Relaxed surfaces of AlAgF5 (C2/c)

Miller indices refer to the conventional cell with roughly a = 7.5 Å, b = 7.5 Å, c = 7.2 Å, beta = 122.8°. A slab's termination, or an adsorbate's site, needn't be the most stable one. Unless it was free, the lattice is the bulk crystal's, which may come from another functional.

A (100) slab (8 Ag, 8 Al and 40 F atoms, net moment 4 μB), relaxed in r2SCAN:
56
Lattice="7.1988 0 0 0 7.4851 0 0 0 27.0793" pbc="T T F"
F 0.299 0.179 7.387
F 3.519 7.327 7.459
Ag 5.505 0.002 7.671
F 2.211 2.277 7.88
F 5.761 5.258 7.878
F 5.348 2.221 7.963
F 1.746 5.23 8.045
Ag 1.848 0.03 8.733
Al 1.982 3.712 8.707
Al 5.583 3.759 8.711
F 0.155 3.457 8.79
F 3.801 3.998 8.852
F 0.126 0.23 10.075
F 3.451 7.274 10.104
F 1.971 3.546 10.464
F 5.619 3.915 10.47
F 3.965 1.751 11.604
F 0.386 5.739 11.623
F 5.403 7.119 11.81
Al 0.01 7.484 11.838
Al 3.604 0.012 11.86
Ag 3.558 3.753 11.918
F 1.803 0.391 11.993
Ag 7.172 3.74 11.976
F 6.796 1.72 12.115
F 3.219 5.771 12.149
F 1.571 3.483 13.376
F 5.091 3.995 13.363
F 7.182 7.225 13.649
F 3.662 0.252 13.662
F 5.534 2.029 14.877
F 1.957 5.463 14.91
F 6.951 4.134 15.032
Ag 1.582 7.483 15.05
Ag 5.195 0.011 15.107
F 3.35 3.376 15.216
Al 1.544 3.741 15.187
Al 5.15 3.755 15.165
F 1.168 1.996 15.403
F 4.788 5.493 15.421
F 3.134 0.173 16.555
F 6.782 7.288 16.561
F 5.302 3.531 16.921
F 1.428 3.973 16.95
F 4.952 0.255 18.173
F 1.4 7.2 18.235
Al 3.17 0.017 18.314
Ag 6.905 3.773 18.293
Al 6.771 7.455 18.318
F 7.008 1.488 18.98
F 2.992 1.515 19.147
F 3.405 5.964 19.062
F 6.542 6.02 19.145
Ag 3.248 3.745 19.354
F 5.234 3.585 19.566
F 1.255 3.921 19.638

A (10-1) slab (8 Ag, 8 Al and 40 F atoms, net moment 8 μB), relaxed in r2SCAN:
56
Lattice="7.2022 0 0 0 7.4851 0 0 0 27.4141" pbc="T T F"
F 6.594 6.978 7.32
F 4.04 7.218 8.019
F 0.409 3.752 8.15
F 2.165 2.014 8.214
F 5.659 1.67 8.359
Ag 2.069 7.398 8.639
Al 5.721 7.378 8.726
Ag 5.637 3.667 8.829
F 2.232 5.264 8.76
Al 1.951 3.565 8.979
F 5.662 5.663 9.337
F 0.185 0.152 9.591
F 3.64 3.439 9.584
F 4.957 0.304 10.407
F 1.283 3.235 10.557
F 2.515 0.272 11.247
F 6.097 3.618 11.367
F 3.944 5.709 11.599
F 0.67 5.405 11.655
Al 4.143 7.442 11.992
Ag 0.527 7.45 12.013
Ag 4.124 3.707 12.121
Al 0.502 3.704 12.182
F 4.282 1.671 12.481
F 0.411 1.968 12.561
F 5.754 7.113 12.779
F 2.153 3.801 12.913
F 3.342 7.094 13.639
F 6.966 4.134 13.775
F 0.952 7.427 14.501
F 4.553 4.114 14.635
F 2.695 1.774 14.853
F 6.026 2.071 14.933
Al 2.603 0.038 15.232
Ag 6.184 0.035 15.293
Ag 2.578 3.777 15.401
Al 6.165 3.785 15.422
F 6.363 5.518 15.815
F 2.435 5.823 15.759
F 4.21 0.125 16.047
F 0.59 3.47 16.167
F 1.822 0.508 16.857
F 5.351 3.439 17.007
F 6.668 0.303 17.83
F 2.921 3.591 17.823
F 4.646 5.564 18.077
Al 1.155 0.177 18.435
Ag 4.67 0.076 18.585
Al 4.586 3.849 18.688
F 0.873 5.964 18.654
Ag 1.037 3.83 18.775
F 4.649 2.072 19.055
F 0.941 1.728 19.2
F 2.697 7.476 19.264
F 6.267 4.01 19.395
F 3.714 4.249 20.094

A (20-1) slab (6 Ag, 6 Al and 30 F atoms, net moment 5.1 μB), relaxed in r2SCAN with the first 16 atoms held:
42
Lattice="7.1427 0 0 -3.2207 6.3754 0 0 0 25.4035" pbc="T T F"
F 5.648 0.472 10.5
F 5.628 2.955 11.063
F -2.513 5.676 11.052
Al 4.553 1.593 11.463
Ag -0.629 4.781 11.463
F 3.478 0.231 11.863
F 1.255 3.886 11.875
F 3.457 2.715 12.426
F 5.496 1.277 12.977
F 1.232 1.613 12.989
Al 1.963 3.187 13.389
Ag -3.219 6.374 13.389
F 2.694 4.76 13.789
F -1.571 5.096 13.8
F 0.468 3.659 14.352
F 2.671 2.487 14.903
F 0.322 6.048 6.785
F -1.437 3.776 6.991
F 2.703 2.54 7.488
Ag 4.527 1.727 7.683
Al -0.67 5.073 7.706
F 6.367 0.832 8.076
F -1.785 6.097 8.487
F 0.193 4.54 9.055
F 3.262 4.859 9.088
Al -0.046 0.092 9.549
Ag 1.995 3.229 9.535
F 3.711 1.834 9.912
F 0.739 1.615 9.997
F 0.445 6.144 14.93
Al -0.595 4.757 15.338
Ag 4.517 1.599 15.403
F -1.686 3.416 15.714
F 6.409 0.735 15.81
F -1.657 5.872 16.349
F 3.211 4.801 16.671
F 0.368 4.424 16.83
Ag 1.984 3.237 17.221
Al -3.135 6.359 17.184
F 3.531 2.106 17.547
F 0.792 1.607 17.6
F 3.531 6.132 18.753

A (20-1) slab (6 Ag, 6 Al and 30 F atoms, net moment 5.1 μB), relaxed in r2SCAN with the first 16 atoms held:
42
Lattice="7.1427 0 0 -3.2207 6.3754 0 0 0 25.4035" pbc="T T F"
F 5.648 0.472 10.5
F 5.628 2.955 11.063
F -2.513 5.676 11.052
Al 4.553 1.593 11.463
Ag -0.629 4.781 11.463
F 3.478 0.231 11.863
F 1.255 3.886 11.875
F 3.457 2.715 12.426
F 5.496 1.277 12.977
F 1.232 1.613 12.989
Al 1.963 3.187 13.389
Ag -3.219 6.374 13.389
F 2.694 4.76 13.789
F -1.571 5.096 13.8
F 0.468 3.659 14.352
F 2.671 2.487 14.903
F 0.35 6.034 6.803
F -1.418 3.766 7.002
F 2.749 2.524 7.407
Ag 4.551 1.72 7.677
Al -0.649 5.061 7.718
F 6.391 0.838 8.077
F -1.76 6.087 8.505
F 0.221 4.515 9.06
F 3.272 4.862 9.08
Ag 2.012 3.217 9.518
Al -0.038 0.09 9.553
F 3.711 1.842 9.902
F 0.747 1.61 10.004
F 0.448 6.143 14.931
Al -0.595 4.757 15.335
Ag 4.517 1.599 15.404
F -1.691 3.419 15.713
F 6.413 0.743 15.815
F -1.656 5.875 16.345
F 3.202 4.81 16.67
F 0.364 4.422 16.83
Ag 1.982 3.241 17.218
Al -3.13 6.361 17.185
F 3.529 2.114 17.546
F 0.799 1.609 17.605
F 3.555 6.126 18.758

A (110) slab (12 Ag, 12 Al and 60 F atoms, net moment 12 μB), relaxed in r2SCAN with the first 32 atoms held:
84
Lattice="7.1988 0 0 3.0806 9.9201 0 0 0 29.1364" pbc="T T F"
Ag 3.081 1.448 12.112
Ag 6.68 1.448 12.112
Ag 4.621 6.408 12.112
Ag 8.22 6.408 12.112
F 1.013 2.574 13.064
F 6.153 7.534 13.064
F 5.005 4.734 13.264
F 10.145 9.694 13.264
F 4.612 2.235 13.359
F 2.553 7.195 13.359
F 2.696 0.076 13.611
F 7.836 5.036 13.611
F 2.821 3.872 14.318
F 7.961 8.832 14.318
Al 4.621 3.585 14.568
Al 8.22 3.585 14.568
Al 6.161 8.545 14.568
Al 9.761 8.545 14.568
F 6.421 3.297 14.818
F 4.361 8.257 14.818
F 1.406 2.133 15.526
F 6.546 7.093 15.526
F 4.629 4.934 15.777
F 9.769 9.894 15.777
F 4.236 2.435 15.873
F 9.376 7.395 15.873
F 8.229 4.595 16.072
F 6.17 9.555 16.072
Ag 1.021 0.761 17.024
Ag 4.621 0.761 17.024
Ag 2.562 5.721 17.024
Ag 6.161 5.721 17.024
F 5 0.008 8.109
F 3.354 3.645 8.074
F 6.632 4.983 8.085
F 4.899 8.564 8.083
Ag 4.197 1.832 8.372
Ag 5.725 6.761 8.375
F 2.164 0.998 8.683
F 6.268 2.614 8.731
F 3.569 6.02 8.734
F 7.821 7.554 8.698
F 2.925 9.389 9.376
F 1.373 4.277 9.497
Al 6.745 4.101 9.62
Al 3.18 4.507 9.618
Al 8.311 9.025 9.616
Al 4.729 9.455 9.612
F 4.971 4.42 9.927
F 6.513 9.198 10.034
F 3.204 2.875 10.549
F 6.85 5.71 10.631
F 4.531 7.887 10.59
F 5.264 0.653 10.711
F 8.722 8.088 11.036
F 1.48 0.545 11.073
F 6.815 3.248 11.137
F 3.006 5.374 11.184
F 6.235 1.796 17.952
F 2.427 3.921 17.999
F 7.762 6.625 18.064
F 3.6 9.001 18.101
F 3.978 6.517 18.426
F 2.392 1.459 18.506
F 7.791 9.202 18.546
F 6.038 4.294 18.588
F 5.81 7.891 19.103
F 4.27 2.749 19.21
Al 6.062 2.662 19.518
Al 2.496 3.068 19.516
Al 7.593 7.634 19.525
Al 4.012 8.065 19.52
F 7.868 2.892 19.639
F 9.397 7.7 19.761
F 5.672 1.149 20.402
F 2.974 4.555 20.405
F 4.501 9.535 20.438
F 7.077 6.171 20.453
Ag 3.516 0.408 20.761
Ag 5.044 5.337 20.764
F 4.242 7.161 21.028
F 2.61 2.186 21.052
F 5.888 3.524 21.063
F 7.423 8.526 21.053
